Relaxed surfaces of Ag (Fm-3m)

Miller indices refer to the conventional cell with roughly a = 4.1 Å. A slab's termination, or an adsorbate's site, needn't be the most stable one. Unless it was free, the lattice is the bulk crystal's, which may come from another functional.

A (111) slab with H added as an adsorbate (Ag12H), relaxed in RPBE with the first 6 atoms held:
13
Lattice="0 5.1573 0 -4.4664 2.5786 0 0 0 21.6935" pbc="T T F"
Ag 0 0 5.966
Ag -1.489 2.579 5.966
Ag -2.978 5.157 5.966
Ag -2.978 1.719 8.387
Ag 0 1.719 8.387
Ag -1.489 4.298 8.387
Ag -1.489 0.86 10.748
Ag -2.978 3.438 10.858
Ag 0 3.438 10.858
Ag -0.019 0.011 13.262
Ag -1.489 2.557 13.262
Ag -2.958 5.168 13.262
H -1.489 0.86 14.193

A (111) slab with H added as an adsorbate (Ag12H), relaxed in RPBE with the first 6 atoms held:
13
Lattice="0 5.1573 0 -4.4664 2.5786 0 0 0 21.6935" pbc="T T F"
Ag 0 0 5.966
Ag -1.489 2.579 5.966
Ag -2.978 5.157 5.966
Ag -2.978 1.719 8.387
Ag 0 1.719 8.387
Ag -1.489 4.298 8.387
Ag -1.487 0.859 10.818
Ag -2.979 3.437 10.818
Ag 0 3.44 10.818
Ag 0 0 13.22
Ag -1.489 2.579 13.238
Ag -2.978 5.157 13.238
H 0 0 14.882
